Relaxed structures from a DFT study of P on Ta's site at the coherent twin boundary on (112) in Ta (Im-3m)

They can include metastable forms and reference structures, such as a clean host or a free molecule. Learned potentials proposed many of the starting structures, and made any amorphous part.

A guest at one site (PTa155), relaxed in r2SCAN with the slip held:
156
Lattice="0 -9.348 0 8.5867 4.674 0 0 0 35.1495" pbc="T T T"
Ta 0.51 -7.011 0.671
Ta 3.373 -7.011 0.67
Ta 0.514 -2.337 0.664
Ta 3.372 -2.337 0.667
Ta 6.231 -2.337 0.671
Ta 6.237 2.337 0.668
Ta 2.416 -4.678 2.022
Ta 5.281 -4.677 2.023
Ta 8.143 -4.675 2.015
Ta 2.416 0.004 2.022
Ta 5.281 0.003 2.023
Ta 8.143 0.001 2.015
Ta 1.438 -7.011 3.376
Ta 1.453 -2.337 3.373
Ta 4.313 -2.337 3.379
Ta 7.167 -2.337 3.363
Ta 4.309 2.337 3.363
Ta 7.172 2.337 3.365
Ta 0.47 -4.667 4.72
Ta 3.335 -4.679 4.738
Ta 6.194 -4.677 4.722
Ta 0.47 -0.007 4.72
Ta 3.335 0.005 4.738
Ta 6.194 0.003 4.722
Ta 2.351 -7.011 6.074
Ta 2.383 -2.337 6.062
Ta 5.237 -2.337 6.084
Ta 8.078 -2.337 6.078
Ta 5.197 2.337 6.08
Ta 8.092 2.337 6.069
Ta 1.385 -4.681 7.377
Ta 4.239 -4.688 7.411
Ta 7.101 -4.718 7.366
Ta 1.385 0.007 7.377
Ta 4.239 0.014 7.411
Ta 7.101 0.044 7.366
P 0.516 -7.011 8.605
Ta 3.274 -7.011 8.82
Ta 0.545 -2.337 8.756
Ta 3.427 -2.337 8.783
Ta 6.372 -2.337 8.772
Ta 6.244 2.337 8.786
Ta 2.026 -4.705 10.105
Ta 4.883 -4.672 10.123
Ta 7.732 -4.664 10.084
Ta 2.026 0.031 10.105
Ta 4.883 -0.002 10.123
Ta 7.732 -0.01 10.084
Ta 0.13 -7.011 11.347
Ta 0.027 -2.337 11.501
Ta 2.89 -2.337 11.518
Ta 5.782 -2.337 11.488
Ta 5.787 2.337 11.535
Ta 2.99 -7.011 11.596
Ta 0.989 -4.707 12.795
Ta 6.73 -4.656 12.801
Ta 3.857 -4.643 12.835
Ta 0.989 0.033 12.795
Ta 3.857 -0.031 12.835
Ta 6.73 -0.018 12.801
Ta 7.686 -2.337 14.149
Ta 1.941 -7.011 14.189
Ta 1.939 -2.337 14.161
Ta 4.814 -2.337 14.17
Ta 4.805 2.337 14.19
Ta 7.671 2.337 14.159
Ta 0.032 -4.679 15.504
Ta 2.894 -4.669 15.526
Ta 5.762 -4.665 15.515
Ta 0.032 0.005 15.504
Ta 2.894 -0.005 15.526
Ta 5.762 -0.009 15.515
Ta 0.974 -7.011 16.862
Ta 3.84 -7.011 16.88
Ta 0.968 -2.337 16.858
Ta 3.831 -2.337 16.876
Ta 6.697 -2.337 16.866
Ta 6.696 2.337 16.853
Ta 1.915 -4.671 18.22
Ta 4.779 -4.671 18.225
Ta 7.638 -4.674 18.217
Ta 1.915 -0.003 18.22
Ta 4.779 -0.003 18.225
Ta 7.638 0 18.217
Ta 2.859 -7.011 19.571
Ta 2.857 -2.337 19.575
Ta 5.722 -2.337 19.571
Ta 8.584 -2.337 19.568
Ta 5.72 2.337 19.569
Ta 8.581 2.337 19.566
Ta 0.945 -4.673 20.919
Ta 3.807 -4.674 20.925
Ta 6.67 -4.673 20.919
Ta 0.945 -0.001 20.919
Ta 3.807 0 20.925
Ta 6.67 -0.001 20.919
Ta 1.904 -7.011 22.27
Ta 1.903 -2.337 22.274
Ta 4.768 -2.337 22.275
Ta 7.63 -2.337 22.272
Ta 4.766 2.337 22.275
Ta 7.627 2.337 22.272
Ta 0.007 -4.673 23.627
Ta 2.87 -4.675 23.629
Ta 5.732 -4.675 23.63
Ta 0.007 -0.001 23.627
Ta 2.87 0.001 23.629
Ta 5.732 0.001 23.63
Ta 0.961 -7.011 24.935
Ta 3.822 -7.011 24.937
Ta 0.962 -2.337 24.935
Ta 3.825 -2.337 24.937
Ta 6.686 -2.337 24.936
Ta 6.685 2.337 24.937
Ta 1.827 -4.674 26.344
Ta 4.69 -4.674 26.345
Ta 7.552 -4.674 26.343
Ta 1.827 0 26.344
Ta 4.69 0 26.345
Ta 7.552 0 26.343
Ta 0.422 -7.011 27.693
Ta 3.285 -7.011 27.694
Ta 0.425 -2.337 27.693
Ta 3.288 -2.337 27.696
Ta 6.149 -2.337 27.695
Ta 6.147 2.337 27.696
Ta 2.438 -4.673 29.094
Ta 5.3 -4.674 29.096
Ta 8.163 -4.674 29.094
Ta 2.438 -0.001 29.094
Ta 5.3 0 29.096
Ta 8.163 0 29.094
Ta 1.49 -7.011 30.405
Ta 1.489 -2.337 30.405
Ta 4.352 -2.337 30.408
Ta 7.214 -2.337 30.406
Ta 4.352 2.337 30.405
Ta 7.213 2.337 30.404
Ta 0.524 -4.675 31.761
Ta 3.386 -4.675 31.763
Ta 6.249 -4.674 31.762
Ta 0.524 0.001 31.761
Ta 3.386 0.001 31.763
Ta 6.249 0 31.762
Ta 2.427 -7.011 33.115
Ta 2.426 -2.337 33.114
Ta 5.288 -2.337 33.117
Ta 8.152 -2.337 33.114
Ta 5.289 2.337 33.112
Ta 8.151 2.337 33.111
Ta 1.467 -4.675 34.464
Ta 4.329 -4.674 34.466
Ta 7.192 -4.675 34.462
Ta 1.467 0.001 34.464
Ta 4.329 0 34.466
Ta 7.192 0.001 34.462

A guest at one site (PTa155), relaxed in r2SCAN with the slip held:
156
Lattice="0 -9.348 0 8.5867 4.674 0 0 0 35.1495" pbc="T T T"
P 0.495 -7.011 0.655
Ta 3.324 -7.011 0.654
Ta 0.495 -2.337 0.655
Ta 3.355 -2.337 0.654
Ta 6.254 -2.337 0.656
Ta 6.223 2.337 0.655
Ta 2.432 -4.652 2.007
Ta 5.288 -4.677 1.989
Ta 8.146 -4.656 1.98
Ta 2.432 -0.022 2.007
Ta 5.288 0.003 1.989
Ta 8.146 -0.018 1.98
Ta 1.453 -7.011 3.302
Ta 1.468 -2.337 3.338
Ta 7.192 -2.337 3.349
Ta 4.317 2.337 3.334
Ta 7.185 2.337 3.343
Ta 4.355 -2.337 3.354
Ta 0.513 -4.675 4.672
Ta 3.373 -4.676 4.689
Ta 6.236 -4.671 4.678
Ta 0.513 0.001 4.672
Ta 3.373 0.002 4.689
Ta 6.236 -0.003 4.678
Ta 2.404 -7.011 6.038
Ta 2.401 -2.337 6.037
Ta 8.133 -2.337 6.032
Ta 5.266 2.337 6.036
Ta 8.126 2.337 6.036
Ta 5.263 -2.337 6.058
Ta 1.45 -4.675 7.347
Ta 7.175 -4.671 7.345
Ta 1.45 0.001 7.347
Ta 7.175 -0.003 7.345
Ta 4.31 -4.673 7.35
Ta 4.31 -0.001 7.35
Ta 0.59 -7.011 8.748
Ta 3.455 -7.011 8.751
Ta 0.589 -2.337 8.751
Ta 3.448 -2.337 8.75
Ta 6.312 -2.337 8.754
Ta 6.318 2.337 8.756
Ta 2.019 -4.674 10.106
Ta 4.881 -4.674 10.105
Ta 7.743 -4.673 10.102
Ta 2.019 0 10.106
Ta 4.881 0 10.105
Ta 7.743 -0.001 10.102
Ta 0.013 -7.011 11.506
Ta 2.874 -7.011 11.509
Ta 0.011 -2.337 11.506
Ta 2.873 -2.337 11.509
Ta 5.736 -2.337 11.51
Ta 5.736 2.337 11.508
Ta 0.962 -4.675 12.818
Ta 3.824 -4.674 12.818
Ta 6.687 -4.674 12.817
Ta 0.962 0.001 12.818
Ta 3.824 0 12.818
Ta 6.687 0 12.817
Ta 1.928 -7.011 14.175
Ta 1.927 -2.337 14.174
Ta 4.789 -2.337 14.175
Ta 7.652 -2.337 14.173
Ta 4.79 2.337 14.174
Ta 7.653 2.337 14.173
Ta 0.024 -4.674 15.526
Ta 2.886 -4.674 15.527
Ta 5.747 -4.674 15.526
Ta 0.024 0 15.526
Ta 2.886 0 15.527
Ta 5.747 0 15.526
Ta 0.978 -7.011 16.877
Ta 3.84 -7.011 16.877
Ta 0.977 -2.337 16.877
Ta 3.84 -2.337 16.878
Ta 6.702 -2.337 16.877
Ta 6.702 2.337 16.876
Ta 1.926 -4.674 18.23
Ta 4.789 -4.674 18.229
Ta 7.651 -4.674 18.229
Ta 1.926 0 18.23
Ta 4.789 0 18.229
Ta 7.651 0 18.229
Ta 0.013 -7.011 19.582
Ta 2.876 -7.011 19.582
Ta 0.013 -2.337 19.582
Ta 2.876 -2.337 19.582
Ta 5.738 -2.337 19.582
Ta 5.738 2.337 19.581
Ta 0.967 -4.674 20.933
Ta 3.83 -4.674 20.933
Ta 6.692 -4.674 20.932
Ta 0.967 0 20.933
Ta 3.83 0 20.933
Ta 6.692 0 20.932
Ta 1.925 -7.011 22.285
Ta 1.925 -2.337 22.286
Ta 4.787 -2.337 22.285
Ta 7.65 -2.337 22.284
Ta 4.788 2.337 22.284
Ta 7.65 2.337 22.285
Ta 0.029 -4.675 23.641
Ta 2.89 -4.674 23.641
Ta 5.754 -4.674 23.641
Ta 0.029 0.001 23.641
Ta 2.89 0 23.641
Ta 5.754 0 23.641
Ta 3.841 -7.011 24.949
Ta 6.703 -2.337 24.95
Ta 6.704 2.337 24.95
Ta 0.978 -7.011 24.952
Ta 0.98 -2.337 24.952
Ta 3.841 -2.337 24.951
Ta 1.834 -4.675 26.357
Ta 4.696 -4.674 26.354
Ta 7.559 -4.674 26.353
Ta 1.834 0.001 26.357
Ta 4.696 0 26.354
Ta 7.559 0 26.353
Ta 0.401 -7.011 27.711
Ta 3.265 -7.011 27.704
Ta 0.402 -2.337 27.707
Ta 3.259 -2.337 27.703
Ta 6.122 -2.337 27.708
Ta 6.129 2.337 27.709
Ta 2.403 -4.677 29.114
Ta 5.268 -4.675 29.108
Ta 8.127 -4.673 29.112
Ta 2.403 0.003 29.114
Ta 5.268 0.001 29.108
Ta 8.127 -0.001 29.112
Ta 1.444 -7.011 30.427
Ta 1.451 -2.337 30.423
Ta 4.312 -2.337 30.423
Ta 7.173 -2.337 30.42
Ta 4.314 2.337 30.401
Ta 7.177 2.337 30.422
Ta 0.478 -4.675 31.787
Ta 3.342 -4.677 31.78
Ta 6.204 -4.672 31.77
Ta 0.478 0.001 31.787
Ta 3.342 0.003 31.78
Ta 6.204 -0.002 31.77
Ta 2.385 -7.011 33.11
Ta 2.393 -2.337 33.115
Ta 5.26 -2.337 33.125
Ta 5.222 2.337 33.105
Ta 8.11 2.337 33.121
Ta 8.124 -2.337 33.157
Ta 1.431 -4.692 34.479
Ta 4.289 -4.671 34.47
Ta 7.145 -4.696 34.452
Ta 1.431 0.018 34.479
Ta 4.289 -0.003 34.47
Ta 7.145 0.022 34.452

A guest at one site (PTa155), relaxed in r2SCAN with the slip held:
156
Lattice="0 -9.348 0 8.5867 4.674 0 0 0 35.1495" pbc="T T T"
Ta 0.512 -7.005 0.665
Ta 3.375 -7.003 0.664
Ta 0.516 -2.334 0.659
Ta 3.374 -2.332 0.662
Ta 6.232 -2.329 0.665
Ta 6.239 2.346 0.662
Ta 2.419 -4.675 2.019
Ta 5.285 -4.669 2.017
Ta 8.145 -4.672 2.007
Ta 2.418 0.007 2.015
Ta 5.281 0.011 2.018
Ta 8.144 0.004 2.011
Ta 1.439 -7.01 3.37
Ta 1.455 -2.343 3.367
Ta 4.314 -2.336 3.374
Ta 7.168 -2.334 3.356
Ta 4.311 2.344 3.358
Ta 7.173 2.342 3.359
Ta 0.468 -4.675 4.722
Ta 3.334 -4.684 4.739
Ta 6.197 -4.673 4.722
Ta 0.474 -0.016 4.705
Ta 3.338 -0.002 4.726
Ta 6.193 0.008 4.711
Ta 2.35 -7.026 6.066
Ta 2.385 -2.361 6.058
Ta 5.238 -2.333 6.079
Ta 8.078 -2.338 6.069
Ta 5.197 2.343 6.074
Ta 8.092 2.332 6.064
Ta 1.365 -4.729 7.394
Ta 4.238 -4.692 7.41
Ta 7.118 -4.703 7.365
Ta 1.399 -0.045 7.351
Ta 4.235 0.015 7.403
Ta 7.083 0.062 7.358
P 0.489 -7.219 8.587
Ta 3.253 -7.002 8.814
Ta 0.543 -2.363 8.753
Ta 3.431 -2.332 8.779
Ta 6.375 -2.312 8.766
Ta 6.234 2.354 8.782
Ta 2.041 -4.684 10.118
Ta 4.891 -4.658 10.121
Ta 7.733 -4.661 10.079
Ta 2.012 0.036 10.09
Ta 4.872 0.013 10.118
Ta 7.72 0.011 10.087
Ta 0.14 -7 11.322
Ta 0.028 -2.329 11.5
Ta 2.893 -2.326 11.516
Ta 5.787 -2.32 11.481
Ta 5.788 2.345 11.535
Ta 2.991 -7.002 11.589
Ta 0.99 -4.7 12.795
Ta 3.858 -4.636 12.833
Ta 6.728 -4.649 12.799
Ta 0.988 0.041 12.786
Ta 3.856 -0.025 12.83
Ta 6.731 -0.011 12.798
Ta 7.688 -2.333 14.14
Ta 1.94 -7.008 14.184
Ta 1.94 -2.334 14.157
Ta 4.816 -2.333 14.166
Ta 4.802 2.34 14.187
Ta 7.671 2.339 14.156
Ta 0.033 -4.678 15.501
Ta 2.894 -4.67 15.521
Ta 5.761 -4.665 15.51
Ta 0.031 0.005 15.497
Ta 2.894 -0.005 15.52
Ta 5.763 -0.01 15.512
Ta 6.696 2.334 16.848
Ta 0.973 -7.015 16.857
Ta 3.839 -7.015 16.877
Ta 0.968 -2.339 16.853
Ta 3.831 -2.339 16.871
Ta 6.696 -2.34 16.862
Ta 1.914 -4.676 18.215
Ta 4.778 -4.676 18.22
Ta 7.637 -4.678 18.211
Ta 1.914 -0.007 18.214
Ta 4.778 -0.008 18.221
Ta 7.637 -0.005 18.212
Ta 2.859 -7.017 19.567
Ta 2.856 -2.342 19.571
Ta 5.721 -2.343 19.566
Ta 8.583 -2.343 19.562
Ta 5.72 2.331 19.564
Ta 8.581 2.332 19.561
Ta 0.944 -4.679 20.914
Ta 3.806 -4.68 20.921
Ta 6.669 -4.679 20.914
Ta 0.945 -0.007 20.914
Ta 3.806 -0.006 20.921
Ta 6.669 -0.007 20.915
Ta 1.904 -7.017 22.265
Ta 1.903 -2.343 22.269
Ta 4.767 -2.343 22.27
Ta 7.629 -2.343 22.267
Ta 4.765 2.331 22.27
Ta 7.626 2.331 22.266
Ta 0.007 -4.678 23.622
Ta 2.87 -4.68 23.624
Ta 5.732 -4.68 23.625
Ta 0.007 -0.006 23.622
Ta 2.87 -0.004 23.624
Ta 5.732 -0.005 23.625
Ta 0.961 -7.014 24.93
Ta 3.822 -7.014 24.932
Ta 0.962 -2.34 24.93
Ta 3.825 -2.34 24.932
Ta 6.686 -2.34 24.931
Ta 6.686 2.334 24.932
Ta 1.828 -4.675 26.339
Ta 4.69 -4.675 26.34
Ta 7.553 -4.674 26.338
Ta 1.828 0 26.339
Ta 4.69 0 26.34
Ta 7.553 -0.001 26.338
Ta 0.422 -7.008 27.688
Ta 3.285 -7.008 27.689
Ta 0.425 -2.334 27.687
Ta 3.288 -2.334 27.69
Ta 6.148 -2.334 27.69
Ta 6.147 2.34 27.69
Ta 2.439 -4.668 29.089
Ta 5.3 -4.668 29.091
Ta 8.163 -4.669 29.089
Ta 2.439 0.004 29.089
Ta 5.301 0.005 29.09
Ta 8.163 0.005 29.088
Ta 1.491 -7.004 30.4
Ta 1.49 -2.33 30.4
Ta 4.353 -2.33 30.402
Ta 7.215 -2.33 30.401
Ta 4.352 2.344 30.4
Ta 7.214 2.344 30.399
Ta 0.525 -4.667 31.755
Ta 3.388 -4.667 31.758
Ta 6.25 -4.666 31.756
Ta 0.526 0.008 31.756
Ta 3.388 0.008 31.758
Ta 6.25 0.007 31.757
Ta 2.429 -7.003 33.11
Ta 2.428 -2.33 33.109
Ta 5.29 -2.328 33.111
Ta 8.153 -2.329 33.109
Ta 5.291 2.346 33.107
Ta 8.153 2.344 33.106
Ta 1.469 -4.669 34.458
Ta 4.331 -4.665 34.46
Ta 7.193 -4.667 34.455
Ta 1.469 0.007 34.458
Ta 4.33 0.009 34.461
Ta 7.193 0.008 34.457

A guest at one site (PTa155), relaxed in r2SCAN with the slip held:
156
Lattice="0 -9.348 0 8.5867 4.674 0 0 0 35.1495" pbc="T T T"
Ta 0.475 -7.008 0.657
Ta 3.337 -7.014 0.67
Ta 0.475 -2.34 0.657
Ta 3.337 -2.334 0.67
Ta 6.199 -2.328 0.674
Ta 6.199 2.329 0.674
Ta 2.4 -4.674 2.009
Ta 5.253 -4.674 2.021
Ta 8.103 -4.674 1.994
Ta 2.387 0 2.027
Ta 5.262 0 2.022
Ta 8.12 0 2.023
Ta 1.442 -6.994 3.355
Ta 1.442 -2.353 3.355
Ta 4.306 -2.329 3.389
Ta 7.164 -2.334 3.378
Ta 4.306 2.329 3.389
Ta 7.164 2.334 3.378
Ta 0.471 0 4.629
Ta 0.506 -4.674 4.724
Ta 3.392 -4.674 4.705
Ta 6.246 -4.674 4.731
Ta 3.31 0 4.735
Ta 6.185 0 4.731
Ta 8.151 -2.329 6.046
Ta 8.151 2.329 6.046
Ta 2.427 -6.99 6.062
Ta 2.427 -2.358 6.062
Ta 5.276 -2.341 6.096
Ta 5.276 2.341 6.096
P 1.482 0 7.059
Ta 1.497 -4.674 7.361
Ta 4.374 -4.674 7.376
Ta 7.373 -4.674 7.444
Ta 4.255 0 7.37
Ta 7.208 0 7.358
Ta 0.666 -7.055 8.716
Ta 0.666 -2.293 8.716
Ta 3.543 -6.953 8.79
Ta 3.543 -2.395 8.79
Ta 6.389 -2.339 8.782
Ta 6.389 2.34 8.782
Ta 1.927 0 9.979
Ta 1.992 -4.674 10.1
Ta 4.863 0 10.069
Ta 7.745 0 10.088
Ta 4.836 -4.674 10.174
Ta 7.612 -4.674 10.237
Ta 2.822 -7.058 11.477
Ta 2.822 -2.29 11.477
Ta 5.697 -2.328 11.51
Ta 8.572 -2.333 11.468
Ta 5.697 2.328 11.51
Ta 8.572 2.333 11.468
Ta 0.935 -4.674 12.802
Ta 3.782 -4.674 12.832
Ta 0.957 0 12.779
Ta 3.823 0 12.788
Ta 6.673 0 12.824
Ta 6.649 -4.674 12.857
Ta 1.92 -7.016 14.153
Ta 1.92 -2.332 14.153
Ta 4.778 -2.327 14.179
Ta 7.647 -2.33 14.17
Ta 4.778 2.327 14.179
Ta 7.647 2.331 14.17
Ta 0.019 -4.674 15.517
Ta 2.884 -4.674 15.513
Ta 5.747 -4.674 15.527
Ta 0.026 0 15.509
Ta 2.887 0 15.507
Ta 5.746 0 15.533
Ta 0.984 -7.012 16.865
Ta 3.845 -7.014 16.871
Ta 0.984 -2.336 16.865
Ta 3.845 -2.334 16.871
Ta 6.711 -2.337 16.877
Ta 6.711 2.337 16.877
Ta 1.938 -4.674 18.214
Ta 4.802 -4.674 18.224
Ta 7.665 -4.674 18.226
Ta 1.937 0 18.217
Ta 4.799 0 18.229
Ta 7.662 0 18.227
Ta 0.03 -7.011 19.573
Ta 2.892 -7.011 19.569
Ta 0.03 -2.337 19.573
Ta 2.892 -2.337 19.569
Ta 5.755 -2.337 19.577
Ta 5.755 2.337 19.577
Ta 0.987 -4.674 20.922
Ta 3.848 -4.674 20.923
Ta 6.71 -4.674 20.925
Ta 0.986 0 20.923
Ta 3.848 0 20.926
Ta 6.712 0 20.928
Ta 1.945 -7.011 22.273
Ta 1.945 -2.337 22.273
Ta 4.807 -2.337 22.277
Ta 7.67 -2.337 22.278
Ta 4.807 2.337 22.277
Ta 7.67 2.337 22.278
Ta 0.047 -4.674 23.632
Ta 2.91 -4.674 23.63
Ta 5.772 -4.674 23.633
Ta 0.048 0 23.631
Ta 2.91 0 23.629
Ta 5.771 0 23.634
Ta 0.997 -7.01 24.941
Ta 3.86 -7.011 24.942
Ta 0.997 -2.337 24.941
Ta 3.86 -2.337 24.942
Ta 6.721 -2.337 24.945
Ta 6.721 2.337 24.945
Ta 1.844 -4.674 26.343
Ta 4.708 -4.674 26.345
Ta 7.57 -4.674 26.344
Ta 1.843 0 26.341
Ta 4.706 0 26.345
Ta 7.568 0 26.345
Ta 0.392 -7.012 27.692
Ta 3.255 -7.011 27.692
Ta 0.392 -2.336 27.692
Ta 3.255 -2.337 27.692
Ta 6.116 -2.337 27.695
Ta 6.116 2.338 27.695
Ta 2.391 -4.674 29.099
Ta 5.255 -4.674 29.104
Ta 8.117 -4.674 29.103
Ta 2.394 0 29.097
Ta 5.255 0 29.102
Ta 8.117 0 29.099
Ta 1.439 -7.012 30.406
Ta 1.439 -2.336 30.406
Ta 4.302 -2.336 30.41
Ta 7.163 -2.337 30.41
Ta 4.302 2.336 30.41
Ta 7.163 2.338 30.41
Ta 0.472 -4.674 31.761
Ta 3.335 -4.674 31.762
Ta 6.196 -4.674 31.767
Ta 0.473 0 31.762
Ta 3.335 0 31.763
Ta 6.196 0 31.763
Ta 2.376 -7.011 33.11
Ta 2.376 -2.337 33.11
Ta 5.236 -2.336 33.118
Ta 8.101 -2.337 33.112
Ta 5.236 2.336 33.118
Ta 8.101 2.337 33.112
Ta 1.426 -4.674 34.459
Ta 4.284 -4.674 34.467
Ta 7.143 -4.674 34.475
Ta 1.426 0 34.465
Ta 4.286 0 34.476
Ta 7.149 0 34.466

A guest at one site (PTa155), relaxed in r2SCAN with the slip held:
156
Lattice="0 -9.348 0 8.5867 4.674 0 0 0 35.1495" pbc="T T T"
Ta 6.206 2.337 0.635
Ta 0.494 -7.011 0.683
Ta 3.339 -7.011 0.673
Ta 0.487 -2.337 0.67
Ta 3.352 -2.337 0.681
Ta 6.215 -2.337 0.684
Ta 2.391 -4.682 2.044
Ta 5.253 -4.678 2.025
Ta 8.117 -4.661 2
Ta 2.391 0.007 2.043
Ta 5.253 0.004 2.025
Ta 8.117 -0.013 2
Ta 4.321 2.337 3.339
Ta 7.146 2.337 3.336
Ta 1.442 -2.337 3.355
Ta 4.302 -2.338 3.366
Ta 7.188 -2.337 3.386
Ta 1.473 -7.011 3.463
Ta 3.331 -4.717 4.733
Ta 6.199 -4.67 4.706
Ta 0.443 -4.625 4.67
Ta 0.443 -0.048 4.67
Ta 3.331 0.042 4.732
Ta 6.199 -0.004 4.706
Ta 2.376 -2.337 6.045
Ta 8.197 -2.337 6.046
Ta 5.276 2.337 6.049
Ta 5.239 -2.337 6.053
Ta 8.125 2.337 6.06
P 2.579 -7.013 6.26
Ta 1.45 -4.7 7.315
Ta 7.183 -4.667 7.346
Ta 1.45 0.026 7.316
Ta 7.183 -0.006 7.346
Ta 4.292 -4.702 7.371
Ta 4.292 0.028 7.371
Ta 3.47 -2.337 8.739
Ta 0.592 -7.011 8.763
Ta 3.478 -7.011 8.814
Ta 0.609 -2.337 8.76
Ta 6.338 -2.337 8.757
Ta 6.335 2.337 8.76
Ta 2.02 -4.673 10.09
Ta 4.889 -4.674 10.103
Ta 7.751 -4.675 10.102
Ta 2.02 -0.001 10.09
Ta 4.889 0 10.103
Ta 7.751 0.001 10.102
Ta 0.005 -7.011 11.509
Ta 2.872 -7.011 11.525
Ta 0.011 -2.337 11.502
Ta 2.872 -2.337 11.495
Ta 5.735 -2.337 11.511
Ta 5.731 2.337 11.508
Ta 0.966 -4.671 12.812
Ta 3.83 -4.67 12.816
Ta 6.69 -4.673 12.82
Ta 0.966 -0.003 12.812
Ta 3.83 -0.004 12.816
Ta 6.69 0 12.82
Ta 1.933 -7.011 14.168
Ta 1.931 -2.337 14.17
Ta 4.791 -2.337 14.173
Ta 7.656 -2.337 14.172
Ta 4.794 2.337 14.172
Ta 7.655 2.337 14.169
Ta 0.023 -4.673 15.522
Ta 2.885 -4.673 15.525
Ta 5.747 -4.673 15.527
Ta 0.023 -0.001 15.522
Ta 2.885 -0.001 15.525
Ta 5.747 -0.001 15.527
Ta 0.978 -7.011 16.872
Ta 3.838 -7.011 16.877
Ta 0.977 -2.337 16.875
Ta 3.839 -2.337 16.875
Ta 6.703 -2.337 16.876
Ta 6.7 2.337 16.876
Ta 1.926 -4.674 18.224
Ta 4.788 -4.674 18.226
Ta 7.65 -4.675 18.225
Ta 1.926 0 18.224
Ta 4.788 0 18.226
Ta 7.65 0 18.225
Ta 0.011 -7.011 19.575
Ta 2.872 -7.011 19.578
Ta 0.011 -2.337 19.577
Ta 2.873 -2.337 19.579
Ta 5.736 -2.337 19.578
Ta 5.735 2.337 19.579
Ta 0.966 -4.674 20.928
Ta 3.828 -4.674 20.93
Ta 6.69 -4.674 20.929
Ta 0.966 0 20.928
Ta 3.828 0 20.93
Ta 6.69 0 20.929
Ta 1.924 -7.011 22.28
Ta 1.924 -2.337 22.279
Ta 4.787 -2.337 22.279
Ta 7.649 -2.337 22.279
Ta 4.786 2.337 22.28
Ta 7.648 2.337 22.279
Ta 0.027 -4.674 23.635
Ta 2.889 -4.674 23.636
Ta 5.751 -4.674 23.636
Ta 0.027 0 23.635
Ta 2.889 0 23.636
Ta 5.751 0 23.636
Ta 0.978 -7.011 24.943
Ta 3.841 -7.011 24.945
Ta 0.979 -2.337 24.944
Ta 3.841 -2.337 24.945
Ta 6.702 -2.337 24.944
Ta 6.704 2.337 24.945
Ta 1.834 -4.674 26.348
Ta 4.697 -4.674 26.349
Ta 7.559 -4.673 26.348
Ta 1.834 0 26.348
Ta 4.697 0 26.349
Ta 7.559 0 26.348
Ta 0.406 -7.011 27.698
Ta 3.269 -7.011 27.701
Ta 0.404 -2.337 27.698
Ta 3.265 -2.337 27.699
Ta 6.128 -2.337 27.698
Ta 6.13 2.337 27.698
Ta 2.41 -4.674 29.104
Ta 5.272 -4.674 29.102
Ta 8.135 -4.673 29.102
Ta 2.41 0 29.104
Ta 5.272 0 29.102
Ta 8.135 -0.001 29.102
Ta 1.46 -7.011 30.41
Ta 1.461 -2.337 30.414
Ta 4.321 -2.337 30.413
Ta 7.184 -2.337 30.41
Ta 4.324 2.337 30.413
Ta 7.187 2.337 30.409
Ta 0.495 -4.676 31.765
Ta 3.357 -4.674 31.77
Ta 6.22 -4.672 31.761
Ta 0.495 0.002 31.765
Ta 3.357 0 31.77
Ta 6.22 -0.002 31.761
Ta 2.395 -7.011 33.124
Ta 2.401 -2.337 33.124
Ta 5.256 -2.337 33.117
Ta 8.119 -2.337 33.12
Ta 5.259 2.337 33.108
Ta 8.125 2.337 33.119
Ta 1.44 -4.678 34.475
Ta 4.304 -4.676 34.473
Ta 7.168 -4.671 34.462
Ta 1.441 0.004 34.475
Ta 4.304 0.001 34.473
Ta 7.168 -0.002 34.462
